Relaxed structures from a DFT study of the reaction GeH4(g) → GeH3* + H* (dissociative adsorption; GeH3 goes to the Ge atom and H to the Si atom) at neighbouring atoms of two dimers in one row (bare Si and bare Ge) on clean Si(001)-2×1

They can include metastable forms and reference structures, such as a clean host or a free molecule. Learned potentials proposed many of the starting structures, and made any amorphous part.

A slab (Ge2H36Si111), relaxed in r2SCAN+rVV10 with the first 64 atoms held:
149
Lattice="15.3748 0 0 0 15.3748 0 0 0 27.5" pbc="T T F"
H 1.922 0.789 6
H 5.766 0.789 6
H 9.609 0.789 6
H 13.453 0.789 6
H 1.922 3.055 6
H 5.766 3.055 6
H 9.609 3.055 6
H 13.453 3.055 6
H 1.922 4.633 6
H 5.766 4.633 6
H 9.609 4.633 6
H 13.453 4.633 6
H 1.922 6.899 6
H 5.766 6.899 6
H 9.609 6.899 6
H 13.453 6.899 6
H 1.922 8.476 6
H 5.766 8.476 6
H 9.609 8.476 6
H 13.453 8.476 6
H 1.922 10.742 6
H 5.766 10.742 6
H 9.609 10.742 6
H 13.453 10.742 6
H 1.922 12.32 6
H 5.766 12.32 6
H 9.609 12.32 6
H 13.453 12.32 6
H 1.922 14.586 6
H 5.766 14.586 6
H 9.609 14.586 6
H 13.453 14.586 6
Si 1.922 1.922 6.968
Si 5.766 1.922 6.968
Si 9.609 1.922 6.968
Si 13.453 1.922 6.968
Si 1.922 5.766 6.968
Si 5.766 5.766 6.968
Si 9.609 5.766 6.968
Si 13.453 5.766 6.968
Si 1.922 9.609 6.968
Si 5.766 9.609 6.968
Si 9.609 9.609 6.968
Si 13.453 9.609 6.968
Si 1.922 13.453 6.968
Si 5.766 13.453 6.968
Si 9.609 13.453 6.968
Si 13.453 13.453 6.968
Si 0 1.922 8.327
Si 3.844 1.922 8.327
Si 7.687 1.922 8.327
Si 11.531 1.922 8.327
Si 0 5.766 8.327
Si 3.844 5.766 8.327
Si 7.687 5.766 8.327
Si 11.531 5.766 8.327
Si 0 9.609 8.327
Si 3.844 9.609 8.327
Si 7.687 9.609 8.327
Si 11.531 9.609 8.327
Si 0 13.453 8.327
Si 3.844 13.453 8.327
Si 7.687 13.453 8.327
Si 11.531 13.453 8.327
Si 3.908 0.001 9.68
Si 7.674 -0.001 9.687
Si 11.59 -0.001 9.687
Si 15.357 0 9.686
Si 3.861 3.844 9.686
Si 7.626 3.845 9.683
Si 11.548 3.841 9.683
Si 15.31 3.844 9.682
Si 3.907 7.687 9.679
Si 7.674 7.689 9.686
Si 11.594 7.689 9.682
Si 15.357 7.687 9.684
Si 3.862 11.53 9.686
Si 7.625 11.53 9.683
Si 11.548 11.533 9.684
Si 15.312 11.531 9.681
Si 1.954 0.001 10.937
Si 1.89 3.845 10.941
Si 9.583 3.842 10.94
Si 1.953 7.687 10.937
Si 9.643 7.695 10.946
Si 1.891 11.53 10.94
Si 9.582 11.53 10.94
Si 9.638 15.367 10.956
Si 5.793 0.002 11.137
Si 13.48 0.001 11.143
Si 5.738 3.847 11.142
Si 13.422 3.841 11.14
Si 5.791 7.686 11.135
Si 13.481 7.687 11.139
Si 5.739 11.528 11.144
Si 13.425 11.534 11.137
Si 1.922 1.922 12.267
Si 9.604 1.923 12.274
Si 1.918 5.768 12.267
Si 9.611 5.764 12.258
Si 1.92 9.607 12.267
Si 9.604 9.62 12.271
Si 9.6 13.439 12.282
Si 1.923 13.454 12.265
Si 5.766 1.924 12.547
Si 13.44 5.763 12.545
Si 5.77 9.6 12.547
Si 13.445 9.612 12.54
Si 5.767 13.457 12.543
Si 13.453 13.453 12.55
Si 13.448 1.922 12.553
Si 5.769 5.771 12.55
Si 3.74 1.815 13.8
Si 11.418 1.82 13.808
Si 0.105 2.026 13.803
Si 7.786 2.038 13.809
Si 0.093 5.651 13.794
Si 7.815 5.675 13.774
Si 3.736 5.875 13.801
Si 11.417 5.887 13.803
Si 3.739 9.499 13.799
Si 11.427 9.498 13.803
Si 0.096 9.724 13.794
Si 7.804 9.694 13.786
Si 0.109 13.348 13.802
Si 7.778 13.345 13.813
Si 11.428 13.543 13.806
Si 3.742 13.565 13.797
Si 1.002 0 14.534
Si 8.659 0 14.527
Si 2.854 3.843 14.533
Si 10.536 3.857 14.531
Si 0.955 7.686 14.523
Si 2.862 11.534 14.527
Si 10.551 11.517 14.549
Si 8.621 7.686 14.684
Si 8.312 3.866 15.245
Si 3.174 7.688 15.25
Si 10.881 15.369 15.245
Si 3.226 0.001 15.264
Si 0.63 3.843 15.257
Si 10.942 7.693 15.304
Si 0.642 11.531 15.254
Ge 8.261 11.511 15.388
H 5.925 6.404 16.404
H 8.053 7.675 16.379
H 5.937 8.956 16.481
Ge 6.549 7.661 16.969
H 6.775 7.614 18.47

A slab (Ge2H36Si111), relaxed in r2SCAN+rVV10 with the first 64 atoms held:
149
Lattice="15.3748 0 0 0 15.3748 0 0 0 27.5" pbc="T T F"
H 1.922 0.789 6
H 5.766 0.789 6
H 9.609 0.789 6
H 13.453 0.789 6
H 1.922 3.055 6
H 5.766 3.055 6
H 9.609 3.055 6
H 13.453 3.055 6
H 1.922 4.633 6
H 5.766 4.633 6
H 9.609 4.633 6
H 13.453 4.633 6
H 1.922 6.899 6
H 5.766 6.899 6
H 9.609 6.899 6
H 13.453 6.899 6
H 1.922 8.476 6
H 5.766 8.476 6
H 9.609 8.476 6
H 13.453 8.476 6
H 1.922 10.742 6
H 5.766 10.742 6
H 9.609 10.742 6
H 13.453 10.742 6
H 1.922 12.32 6
H 5.766 12.32 6
H 9.609 12.32 6
H 13.453 12.32 6
H 1.922 14.586 6
H 5.766 14.586 6
H 9.609 14.586 6
H 13.453 14.586 6
Si 1.922 1.922 6.968
Si 5.766 1.922 6.968
Si 9.609 1.922 6.968
Si 13.453 1.922 6.968
Si 1.922 5.766 6.968
Si 5.766 5.766 6.968
Si 9.609 5.766 6.968
Si 13.453 5.766 6.968
Si 1.922 9.609 6.968
Si 5.766 9.609 6.968
Si 9.609 9.609 6.968
Si 13.453 9.609 6.968
Si 1.922 13.453 6.968
Si 5.766 13.453 6.968
Si 9.609 13.453 6.968
Si 13.453 13.453 6.968
Si 0 1.922 8.327
Si 3.844 1.922 8.327
Si 7.687 1.922 8.327
Si 11.531 1.922 8.327
Si 0 5.766 8.327
Si 3.844 5.766 8.327
Si 7.687 5.766 8.327
Si 11.531 5.766 8.327
Si 0 9.609 8.327
Si 3.844 9.609 8.327
Si 7.687 9.609 8.327
Si 11.531 9.609 8.327
Si 0 13.453 8.327
Si 3.844 13.453 8.327
Si 7.687 13.453 8.327
Si 11.531 13.453 8.327
Si 3.907 0.001 9.68
Si 7.672 -0.001 9.688
Si 11.59 -0.001 9.686
Si 15.357 0 9.684
Si 3.86 3.844 9.685
Si 7.625 3.844 9.683
Si 11.548 3.843 9.684
Si 15.309 3.844 9.682
Si 3.908 7.687 9.679
Si 7.675 7.689 9.687
Si 11.595 7.689 9.683
Si 15.359 7.687 9.684
Si 3.862 11.531 9.685
Si 7.625 11.531 9.683
Si 11.549 11.532 9.684
Si 15.311 11.531 9.681
Si 1.953 0.001 10.939
Si 1.889 3.844 10.94
Si 9.581 3.844 10.941
Si 1.955 7.687 10.938
Si 9.644 7.696 10.948
Si 1.891 11.531 10.939
Si 9.582 11.53 10.94
Si 9.638 15.367 10.954
Si 5.792 0.002 11.139
Si 13.48 0.001 11.14
Si 5.737 3.843 11.141
Si 13.423 3.846 11.142
Si 5.792 7.687 11.136
Si 13.483 7.686 11.139
Si 5.738 11.532 11.143
Si 13.426 11.529 11.138
Si 1.919 1.922 12.267
Si 9.605 1.923 12.272
Si 1.921 5.766 12.267
Si 9.611 5.765 12.262
Si 1.922 9.608 12.266
Si 9.607 9.622 12.275
Si 9.602 13.44 12.28
Si 1.921 13.453 12.265
Si 13.449 1.923 12.548
Si 5.766 5.767 12.547
Si 5.768 9.605 12.545
Si 13.451 9.607 12.544
Si 5.764 13.458 12.548
Si 13.454 13.451 12.543
Si 5.763 1.922 12.55
Si 13.446 5.767 12.551
Si 3.734 1.815 13.803
Si 11.423 1.819 13.804
Si 0.102 2.03 13.801
Si 7.788 2.032 13.809
Si 0.103 5.659 13.801
Si 7.807 5.665 13.774
Si 3.739 5.874 13.801
Si 11.418 5.885 13.806
Si 3.74 9.502 13.798
Si 11.431 9.497 13.808
Si 0.105 9.713 13.799
Si 7.798 9.707 13.785
Si 0.104 13.343 13.799
Si 7.782 13.35 13.813
Si 11.432 13.542 13.801
Si 3.736 13.563 13.801
Si 0.982 -0.001 14.535
Si 8.678 0.001 14.525
Si 2.851 3.845 14.533
Si 10.539 3.854 14.53
Si 0.991 7.686 14.538
Si 2.853 11.532 14.531
Si 10.561 11.518 14.552
Si 8.601 7.688 14.663
Si 8.313 3.86 15.244
Si 10.901 15.368 15.246
Si 3.205 0.001 15.261
Si 0.627 3.844 15.259
Si 3.219 7.689 15.261
Si 10.914 7.691 15.294
Si 0.629 11.528 15.257
Ge 8.267 11.519 15.389
H 7.664 7.685 16.189
Ge 8.003 7.664 17.756
H 8.767 6.382 17.99
H 8.803 8.921 18.015
H 6.618 7.677 18.38

A slab (Ge2H38Si111), relaxed in r2SCAN+rVV10 with the first 64 atoms held:
151
Lattice="15.3748 0 0 0 15.3748 0 0 0 27.5" pbc="T T F"
H 1.922 0.789 6
H 5.766 0.789 6
H 9.609 0.789 6
H 13.453 0.789 6
H 1.922 3.055 6
H 5.766 3.055 6
H 9.609 3.055 6
H 13.453 3.055 6
H 1.922 4.633 6
H 5.766 4.633 6
H 9.609 4.633 6
H 13.453 4.633 6
H 1.922 6.899 6
H 5.766 6.899 6
H 9.609 6.899 6
H 13.453 6.899 6
H 1.922 8.476 6
H 5.766 8.476 6
H 9.609 8.476 6
H 13.453 8.476 6
H 1.922 10.742 6
H 5.766 10.742 6
H 9.609 10.742 6
H 13.453 10.742 6
H 1.922 12.32 6
H 5.766 12.32 6
H 9.609 12.32 6
H 13.453 12.32 6
H 1.922 14.586 6
H 5.766 14.586 6
H 9.609 14.586 6
H 13.453 14.586 6
Si 1.922 1.922 6.968
Si 5.766 1.922 6.968
Si 9.609 1.922 6.968
Si 13.453 1.922 6.968
Si 1.922 5.766 6.968
Si 5.766 5.766 6.968
Si 9.609 5.766 6.968
Si 13.453 5.766 6.968
Si 1.922 9.609 6.968
Si 5.766 9.609 6.968
Si 9.609 9.609 6.968
Si 13.453 9.609 6.968
Si 1.922 13.453 6.968
Si 5.766 13.453 6.968
Si 9.609 13.453 6.968
Si 13.453 13.453 6.968
Si 0 1.922 8.327
Si 3.844 1.922 8.327
Si 7.687 1.922 8.327
Si 11.531 1.922 8.327
Si 0 5.766 8.327
Si 3.844 5.766 8.327
Si 7.687 5.766 8.327
Si 11.531 5.766 8.327
Si 0 9.609 8.327
Si 3.844 9.609 8.327
Si 7.687 9.609 8.327
Si 11.531 9.609 8.327
Si 0 13.453 8.327
Si 3.844 13.453 8.327
Si 7.687 13.453 8.327
Si 11.531 13.453 8.327
Si 3.903 0.003 9.678
Si 7.675 0.002 9.687
Si 11.59 0 9.686
Si 15.354 0 9.686
Si 3.865 3.844 9.687
Si 7.63 3.844 9.688
Si 11.545 3.842 9.687
Si 15.315 3.842 9.679
Si 3.903 7.685 9.678
Si 7.664 7.688 9.681
Si 11.584 7.689 9.683
Si 15.356 7.687 9.684
Si 3.863 11.531 9.686
Si 7.636 11.529 9.685
Si 11.555 11.531 9.682
Si 15.315 11.532 9.68
Si 1.951 0.001 10.939
Si 1.893 3.844 10.94
Si 1.95 7.687 10.937
Si 9.627 7.697 10.941
Si 1.893 11.533 10.941
Si 9.594 11.52 10.946
Si 9.584 3.847 10.957
Si 9.638 15.371 10.956
Si 5.79 0.01 11.131
Si 5.743 3.847 11.148
Si 13.429 3.835 11.133
Si 5.785 7.681 11.135
Si 13.475 7.689 11.135
Si 5.745 11.529 11.138
Si 13.433 11.536 11.137
Si 13.477 15.372 11.146
Si 1.922 1.922 12.266
Si 9.611 1.921 12.29
Si 1.921 5.766 12.266
Si 9.576 5.779 12.26
Si 1.921 9.608 12.265
Si 9.61 9.607 12.271
Si 9.642 13.441 12.261
Si 1.919 13.456 12.268
Si 13.466 5.758 12.53
Si 5.758 9.604 12.538
Si 13.455 9.611 12.539
Si 5.749 13.463 12.528
Si 5.766 1.922 12.555
Si 13.453 1.921 12.554
Si 5.774 5.766 12.559
Si 13.443 13.453 12.557
Si 11.426 5.798 13.75
Si 7.792 13.437 13.741
Si 3.735 1.815 13.804
Si 11.434 1.804 13.827
Si 0.108 2.026 13.804
Si 7.788 2.04 13.827
Si 0.107 5.652 13.804
Si 7.811 5.711 13.803
Si 3.738 5.876 13.799
Si 3.736 9.499 13.798
Si 7.796 9.591 13.759
Si 11.418 9.607 13.773
Si 0.104 9.714 13.795
Si 0.101 13.349 13.802
Si 11.408 13.504 13.803
Si 3.735 13.568 13.801
Si 8.721 0.039 14.545
Si 2.852 3.847 14.535
Si 10.502 3.81 14.543
Si 0.988 7.685 14.533
Si 2.859 11.533 14.531
Si 0.994 15.373 14.539
Si 8.375 7.669 14.988
Si 10.78 7.69 14.997
Ge 8.418 11.523 15.046
Si 10.867 11.543 14.995
Si 8.29 3.873 15.243
Si 0.634 11.53 15.249
Si 10.937 15.344 15.249
Si 3.22 0.002 15.27
Si 0.629 3.84 15.266
Si 3.213 7.688 15.262
H 7.853 7.693 16.386
H 11.34 7.66 16.379
H 11.398 11.526 16.39
H 5.826 11.467 16.973
Ge 7.333 11.598 17.205
H 7.613 12.931 17.892
H 7.796 10.454 18.101

A slab (Ge2H36Si111), relaxed in r2SCAN+rVV10 with the first 64 atoms held:
149
Lattice="15.3748 0 0 0 15.3748 0 0 0 27.5" pbc="T T F"
H 1.922 0.789 6
H 5.766 0.789 6
H 9.609 0.789 6
H 13.453 0.789 6
H 1.922 3.055 6
H 5.766 3.055 6
H 9.609 3.055 6
H 13.453 3.055 6
H 1.922 4.633 6
H 5.766 4.633 6
H 9.609 4.633 6
H 13.453 4.633 6
H 1.922 6.899 6
H 5.766 6.899 6
H 9.609 6.899 6
H 13.453 6.899 6
H 1.922 8.476 6
H 5.766 8.476 6
H 9.609 8.476 6
H 13.453 8.476 6
H 1.922 10.742 6
H 5.766 10.742 6
H 9.609 10.742 6
H 13.453 10.742 6
H 1.922 12.32 6
H 5.766 12.32 6
H 9.609 12.32 6
H 13.453 12.32 6
H 1.922 14.586 6
H 5.766 14.586 6
H 9.609 14.586 6
H 13.453 14.586 6
Si 1.922 1.922 6.968
Si 5.766 1.922 6.968
Si 9.609 1.922 6.968
Si 13.453 1.922 6.968
Si 1.922 5.766 6.968
Si 5.766 5.766 6.968
Si 9.609 5.766 6.968
Si 13.453 5.766 6.968
Si 1.922 9.609 6.968
Si 5.766 9.609 6.968
Si 9.609 9.609 6.968
Si 13.453 9.609 6.968
Si 1.922 13.453 6.968
Si 5.766 13.453 6.968
Si 9.609 13.453 6.968
Si 13.453 13.453 6.968
Si 0 1.922 8.327
Si 3.844 1.922 8.327
Si 7.687 1.922 8.327
Si 11.531 1.922 8.327
Si 0 5.766 8.327
Si 3.844 5.766 8.327
Si 7.687 5.766 8.327
Si 11.531 5.766 8.327
Si 0 9.609 8.327
Si 3.844 9.609 8.327
Si 7.687 9.609 8.327
Si 11.531 9.609 8.327
Si 0 13.453 8.327
Si 3.844 13.453 8.327
Si 7.687 13.453 8.327
Si 11.531 13.453 8.327
Si 3.901 0.003 9.676
Si 7.671 0.001 9.685
Si 11.588 0 9.687
Si 15.354 0.001 9.687
Si 3.863 3.843 9.686
Si 7.627 3.845 9.685
Si 11.545 3.842 9.686
Si 15.315 3.842 9.678
Si 3.903 7.685 9.677
Si 7.668 7.688 9.685
Si 11.584 7.689 9.686
Si 15.357 7.687 9.684
Si 3.864 11.531 9.684
Si 7.639 11.528 9.689
Si 11.554 11.53 9.684
Si 15.316 11.532 9.679
Si 1.95 0.001 10.939
Si 1.892 3.843 10.94
Si 1.952 7.686 10.94
Si 1.894 11.532 10.939
Si 9.581 3.844 10.953
Si 9.631 7.691 10.953
Si 9.598 11.515 10.956
Si 9.634 15.369 10.953
Si 5.786 0.012 11.128
Si 13.477 0 11.145
Si 5.739 3.847 11.144
Si 13.429 3.835 11.131
Si 5.784 7.68 11.133
Si 13.477 7.688 11.135
Si 5.744 11.53 11.136
Si 13.434 11.538 11.136
Si 1.923 1.922 12.267
Si 9.604 1.919 12.281
Si 1.925 5.764 12.267
Si 9.573 5.77 12.27
Si 1.924 9.609 12.265
Si 9.607 9.601 12.29
Si 9.639 13.44 12.265
Si 1.921 13.454 12.267
Si 13.473 5.758 12.529
Si 5.754 9.604 12.535
Si 13.47 9.613 12.536
Si 5.745 13.466 12.523
Si 5.764 1.924 12.551
Si 13.452 1.923 12.554
Si 5.771 5.765 12.555
Si 13.449 13.455 12.555
Si 7.783 13.442 13.737
Si 3.736 1.818 13.805
Si 11.425 1.818 13.813
Si 0.108 2.029 13.804
Si 7.784 2.046 13.82
Si 0.112 5.654 13.803
Si 7.802 5.704 13.803
Si 11.439 5.795 13.756
Si 3.74 5.873 13.801
Si 3.737 9.501 13.799
Si 7.782 9.588 13.764
Si 11.447 9.612 13.781
Si 0.112 9.72 13.8
Si 0.106 13.347 13.801
Si 11.418 13.527 13.801
Si 3.735 13.568 13.802
Si 0.993 0 14.538
Si 8.71 0.045 14.538
Si 2.852 3.847 14.539
Si 10.493 3.821 14.541
Si 0.99 7.688 14.534
Si 2.861 11.533 14.534
Si 10.759 7.692 14.94
Si 10.845 11.556 14.935
Si 8.36 7.663 14.984
Ge 8.407 11.526 15.04
Si 10.924 15.364 15.239
Si 3.217 0.004 15.266
Si 0.628 3.842 15.266
Si 8.278 3.872 15.252
Si 3.213 7.687 15.259
Si 0.637 11.534 15.258
H 7.853 7.683 16.386
H 5.871 11.527 17.043
Ge 7.386 11.627 17.225
H 7.721 12.959 17.887
H 7.862 10.48 18.107
